Relaxed structures from a DFT study of IrF3 adsorbed on Ir(211)

They can include metastable forms and reference structures, such as a clean host or a free molecule. Learned potentials proposed many of the starting structures, and made any amorphous part.

A slab (F3Ir73), relaxed in rev-vdW-DF2 with the first 36 atoms held:
76
Lattice="10.5678 0 0 -2.1136 10.3543 0 0 0 25" pbc="T T F"
Ir 9.511 0.863 6
Ir 7.397 2.589 6
Ir 5.284 4.314 6
Ir 3.17 6.04 6
Ir 1.057 7.766 6
Ir -1.057 9.492 6
Ir 3.523 0 6.788
Ir 1.409 1.726 6.788
Ir -0.705 3.451 6.788
Ir 7.75 5.177 6.788
Ir 5.636 6.903 6.788
Ir 3.523 8.629 6.788
Ir 5.988 0.863 7.575
Ir 3.875 2.589 7.575
Ir 1.761 4.314 7.575
Ir -0.352 6.04 7.575
Ir 8.102 7.766 7.575
Ir 5.988 9.492 7.575
Ir 0 0 8.363
Ir 8.454 1.726 8.363
Ir 6.341 3.451 8.363
Ir 4.227 5.177 8.363
Ir 2.114 6.903 8.363
Ir 0 8.629 8.363
Ir 2.466 0.863 9.151
Ir 0.352 2.589 9.151
Ir 8.806 4.314 9.151
Ir 6.693 6.04 9.151
Ir 4.579 7.766 9.151
Ir 2.466 9.492 9.151
Ir 7.045 0 9.938
Ir 4.932 1.726 9.938
Ir 2.818 3.451 9.938
Ir 0.705 5.177 9.938
Ir -1.409 6.903 9.938
Ir 7.045 8.629 9.938
Ir 9.491 0.838 10.714
Ir 7.377 2.57 10.705
Ir 5.267 4.302 10.711
Ir 3.161 6.029 10.71
Ir 1.048 7.747 10.711
Ir -1.071 9.468 10.706
Ir 1.385 1.697 11.459
Ir 9.84 3.422 11.459
Ir 7.73 5.161 11.455
Ir 5.621 6.889 11.457
Ir 3.512 8.611 11.457
Ir 1.398 10.331 11.454
Ir 6.012 0.854 12.28
Ir 3.888 2.598 12.261
Ir 1.754 4.305 12.255
Ir -0.345 6.054 12.261
Ir 8.089 7.787 12.28
Ir 5.98 9.481 12.318
Ir 8.44 1.748 13.137
Ir 6.349 3.448 13.119
Ir -0.005 8.636 13.12
Ir -2.089 10.345 13.137
Ir 4.234 5.188 13.151
Ir 2.123 6.911 13.151
Ir 2.476 0.848 13.778
Ir 0.334 2.566 13.828
Ir 8.79 4.321 13.778
Ir 6.688 6.026 13.768
Ir 4.558 7.74 13.771
Ir 2.453 9.483 13.768
Ir 4.846 1.691 14.497
Ir 2.762 3.38 14.501
Ir 0.645 5.108 14.501
Ir 9.142 6.812 14.497
Ir 7.014 0.018 14.585
Ir 7.069 8.601 14.584
Ir 9.479 0.822 15.289
F 7.02 8.128 16.465
F 4.45 10.227 16.466
F 9.586 0.944 17.162

A slab (F3Ir73), relaxed in rev-vdW-DF2 with the first 36 atoms held:
76
Lattice="10.5678 0 0 -2.1136 10.3543 0 0 0 25" pbc="T T F"
Ir 9.511 0.863 6
Ir 7.397 2.589 6
Ir 5.284 4.314 6
Ir 3.17 6.04 6
Ir 1.057 7.766 6
Ir -1.057 9.492 6
Ir 3.523 0 6.788
Ir 1.409 1.726 6.788
Ir -0.705 3.451 6.788
Ir 7.75 5.177 6.788
Ir 5.636 6.903 6.788
Ir 3.523 8.629 6.788
Ir 5.988 0.863 7.575
Ir 3.875 2.589 7.575
Ir 1.761 4.314 7.575
Ir -0.352 6.04 7.575
Ir 8.102 7.766 7.575
Ir 5.988 9.492 7.575
Ir 0 0 8.363
Ir 8.454 1.726 8.363
Ir 6.341 3.451 8.363
Ir 4.227 5.177 8.363
Ir 2.114 6.903 8.363
Ir 0 8.629 8.363
Ir 2.466 0.863 9.151
Ir 0.352 2.589 9.151
Ir 8.806 4.314 9.151
Ir 6.693 6.04 9.151
Ir 4.579 7.766 9.151
Ir 2.466 9.492 9.151
Ir 7.045 0 9.938
Ir 4.932 1.726 9.938
Ir 2.818 3.451 9.938
Ir 0.705 5.177 9.938
Ir -1.409 6.903 9.938
Ir 7.045 8.629 9.938
Ir 9.499 0.852 10.711
Ir 7.385 2.57 10.72
Ir 5.267 4.295 10.724
Ir 3.15 6.019 10.708
Ir 1.034 7.754 10.704
Ir -1.073 9.48 10.707
Ir 3.503 8.6 11.448
Ir 1.389 1.699 11.453
Ir 9.844 3.421 11.458
Ir 7.734 5.15 11.463
Ir 5.614 6.872 11.465
Ir 1.393 10.326 11.48
Ir 1.768 4.299 12.25
Ir 5.98 0.852 12.265
Ir 3.876 2.599 12.262
Ir -0.345 6.038 12.251
Ir 8.108 7.778 12.254
Ir 5.987 9.482 12.261
Ir -0.001 0.007 13.14
Ir 8.454 1.731 13.133
Ir 6.335 3.457 13.13
Ir 2.106 6.91 13.073
Ir -0.015 8.633 13.103
Ir 4.223 5.201 13.155
Ir 2.45 0.87 13.779
Ir 0.354 2.594 13.787
Ir 8.823 4.309 13.789
Ir 6.708 6.019 13.787
Ir 4.585 7.754 13.822
Ir 2.463 9.471 13.799
Ir 4.896 1.651 14.501
Ir 0.687 5.16 14.52
Ir 9.106 6.844 14.501
Ir 7.005 8.553 14.503
Ir 4.893 10.301 14.504
Ir 2.775 3.341 14.552
Ir 2.933 6.395 15.512
F 2.202 8.284 15.676
F 3.619 4.55 16.07
F 2.692 6.485 17.392

A slab (F3Ir73), relaxed in rev-vdW-DF2 with the first 36 atoms held:
76
Lattice="10.5678 0 0 -2.1136 10.3543 0 0 0 25" pbc="T T F"
Ir 9.511 0.863 6
Ir 7.397 2.589 6
Ir 5.284 4.314 6
Ir 3.17 6.04 6
Ir 1.057 7.766 6
Ir -1.057 9.492 6
Ir 3.523 0 6.788
Ir 1.409 1.726 6.788
Ir -0.705 3.451 6.788
Ir 7.75 5.177 6.788
Ir 5.636 6.903 6.788
Ir 3.523 8.629 6.788
Ir 5.988 0.863 7.575
Ir 3.875 2.589 7.575
Ir 1.761 4.314 7.575
Ir -0.352 6.04 7.575
Ir 8.102 7.766 7.575
Ir 5.988 9.492 7.575
Ir 0 0 8.363
Ir 8.454 1.726 8.363
Ir 6.341 3.451 8.363
Ir 4.227 5.177 8.363
Ir 2.114 6.903 8.363
Ir 0 8.629 8.363
Ir 2.466 0.863 9.151
Ir 0.352 2.589 9.151
Ir 8.806 4.314 9.151
Ir 6.693 6.04 9.151
Ir 4.579 7.766 9.151
Ir 2.466 9.492 9.151
Ir 7.045 0 9.938
Ir 4.932 1.726 9.938
Ir 2.818 3.451 9.938
Ir 0.705 5.177 9.938
Ir -1.409 6.903 9.938
Ir 7.045 8.629 9.938
Ir 9.495 0.845 10.713
Ir 7.383 2.573 10.713
Ir 5.273 4.298 10.721
Ir 3.154 6.024 10.716
Ir 1.041 7.748 10.715
Ir -1.072 9.475 10.713
Ir 9.845 3.426 11.444
Ir 7.734 5.16 11.448
Ir 1.394 1.707 11.461
Ir 5.61 6.876 11.458
Ir 3.482 8.621 11.488
Ir 1.381 10.337 11.478
Ir 5.984 0.876 12.258
Ir 3.877 2.609 12.27
Ir 1.794 4.305 12.294
Ir -0.338 6.038 12.254
Ir 8.105 7.769 12.251
Ir 5.996 9.499 12.252
Ir -0.001 0.007 13.142
Ir 8.456 1.733 13.136
Ir 6.343 3.456 13.139
Ir 4.225 5.18 13.144
Ir 2.119 6.897 13.133
Ir -0.01 8.619 13.126
Ir 2.414 0.806 13.799
Ir 0.303 2.589 13.763
Ir 8.788 4.302 13.77
Ir 6.689 6.031 13.776
Ir 4.587 7.752 13.78
Ir 2.463 9.459 13.811
Ir 5.007 1.677 14.522
Ir 0.629 5.119 14.499
Ir 9.11 6.83 14.495
Ir 6.996 8.563 14.499
Ir 4.918 10.287 14.494
Ir 2.732 3.395 14.564
F 1.731 9.604 15.98
Ir 3.282 1.176 16.182
F 2.768 3.072 16.682
F 3.127 0.744 18.018

A slab (F3Ir73), relaxed in rev-vdW-DF2 with the first 36 atoms held:
76
Lattice="10.5678 0 0 -2.1136 10.3543 0 0 0 25" pbc="T T F"
Ir 9.511 0.863 6
Ir 7.397 2.589 6
Ir 5.284 4.314 6
Ir 3.17 6.04 6
Ir 1.057 7.766 6
Ir -1.057 9.492 6
Ir 3.523 0 6.788
Ir 1.409 1.726 6.788
Ir -0.705 3.451 6.788
Ir 7.75 5.177 6.788
Ir 5.636 6.903 6.788
Ir 3.523 8.629 6.788
Ir 5.988 0.863 7.575
Ir 3.875 2.589 7.575
Ir 1.761 4.314 7.575
Ir -0.352 6.04 7.575
Ir 8.102 7.766 7.575
Ir 5.988 9.492 7.575
Ir 0 0 8.363
Ir 8.454 1.726 8.363
Ir 6.341 3.451 8.363
Ir 4.227 5.177 8.363
Ir 2.114 6.903 8.363
Ir 0 8.629 8.363
Ir 2.466 0.863 9.151
Ir 0.352 2.589 9.151
Ir 8.806 4.314 9.151
Ir 6.693 6.04 9.151
Ir 4.579 7.766 9.151
Ir 2.466 9.492 9.151
Ir 7.045 0 9.938
Ir 4.932 1.726 9.938
Ir 2.818 3.451 9.938
Ir 0.705 5.177 9.938
Ir -1.409 6.903 9.938
Ir 7.045 8.629 9.938
Ir 9.503 0.844 10.711
Ir 7.383 2.565 10.706
Ir 5.263 4.289 10.714
Ir 3.15 6.021 10.706
Ir 1.04 7.754 10.711
Ir -1.066 9.48 10.71
Ir 1.398 1.708 11.457
Ir 9.852 3.428 11.455
Ir 7.725 5.148 11.459
Ir 5.613 6.873 11.459
Ir 3.502 8.613 11.455
Ir 1.394 10.341 11.457
Ir 5.975 0.884 12.279
Ir 3.866 2.578 12.319
Ir 1.785 4.306 12.279
Ir -0.34 6.049 12.261
Ir 8.094 7.756 12.255
Ir 5.995 9.506 12.261
Ir 8.45 1.733 13.119
Ir 6.366 3.442 13.136
Ir 4.213 5.2 13.137
Ir 2.122 6.9 13.119
Ir 0.009 0.009 13.151
Ir 0.007 8.639 13.151
Ir 2.444 0.837 13.77
Ir 0.34 2.58 13.769
Ir 8.816 4.3 13.778
Ir 6.674 6.017 13.828
Ir 4.563 7.772 13.778
Ir 2.46 9.478 13.769
Ir 0.618 5.142 14.496
Ir 9.103 6.832 14.501
Ir 6.986 8.56 14.501
Ir 4.914 10.263 14.496
Ir 4.956 1.697 14.585
Ir 2.785 3.47 14.585
Ir 5.251 4.273 15.288
F 4.91 1.229 16.467
F 2.333 3.335 16.466
F 5.357 4.393 17.162

A slab (F3Ir73), relaxed in rev-vdW-DF2 with the first 36 atoms held:
76
Lattice="10.5678 0 0 -2.1136 10.3543 0 0 0 25" pbc="T T F"
Ir 9.511 0.863 6
Ir 7.397 2.589 6
Ir 5.284 4.314 6
Ir 3.17 6.04 6
Ir 1.057 7.766 6
Ir -1.057 9.492 6
Ir 3.523 0 6.788
Ir 1.409 1.726 6.788
Ir -0.705 3.451 6.788
Ir 7.75 5.177 6.788
Ir 5.636 6.903 6.788
Ir 3.523 8.629 6.788
Ir 5.988 0.863 7.575
Ir 3.875 2.589 7.575
Ir 1.761 4.314 7.575
Ir -0.352 6.04 7.575
Ir 8.102 7.766 7.575
Ir 5.988 9.492 7.575
Ir 0 0 8.363
Ir 8.454 1.726 8.363
Ir 6.341 3.451 8.363
Ir 4.227 5.177 8.363
Ir 2.114 6.903 8.363
Ir 0 8.629 8.363
Ir 2.466 0.863 9.151
Ir 0.352 2.589 9.151
Ir 8.806 4.314 9.151
Ir 6.693 6.04 9.151
Ir 4.579 7.766 9.151
Ir 2.466 9.492 9.151
Ir 7.045 0 9.938
Ir 4.932 1.726 9.938
Ir 2.818 3.451 9.938
Ir 0.705 5.177 9.938
Ir -1.409 6.903 9.938
Ir 7.045 8.629 9.938
Ir 9.499 0.846 10.721
Ir 7.383 2.573 10.721
Ir 5.274 4.298 10.709
Ir 3.154 6.021 10.719
Ir 1.042 7.745 10.72
Ir -1.071 9.479 10.709
Ir 1.388 1.705 11.455
Ir 9.84 3.422 11.452
Ir 7.733 5.152 11.454
Ir 5.612 6.879 11.459
Ir 3.5 8.601 11.458
Ir 1.391 10.326 11.46
Ir 3.884 2.593 12.246
Ir 8.105 7.775 12.246
Ir 5.992 0.854 12.272
Ir 1.76 4.329 12.259
Ir -0.338 6.042 12.26
Ir 5.979 9.493 12.272
Ir 10.557 0.008 13.142
Ir 8.443 1.711 13.149
Ir 6.351 3.443 13.143
Ir 4.234 5.16 13.133
Ir -0.018 8.631 13.132
Ir 2.125 6.917 13.168
Ir 2.44 0.84 13.77
Ir 0.342 2.592 13.778
Ir 8.812 4.305 13.779
Ir 6.676 6.01 13.77
Ir 4.617 7.72 13.83
Ir 2.413 9.518 13.832
Ir 4.846 1.706 14.498
Ir 2.771 3.363 14.492
Ir 0.652 5.11 14.545
Ir 9.081 6.838 14.491
Ir 7.043 8.541 14.498
Ir 4.896 10.309 14.525
Ir 2.904 7.87 15.724
F 1.617 6.308 16.017
F 4.187 9.434 16.303
F 2.832 7.786 17.608
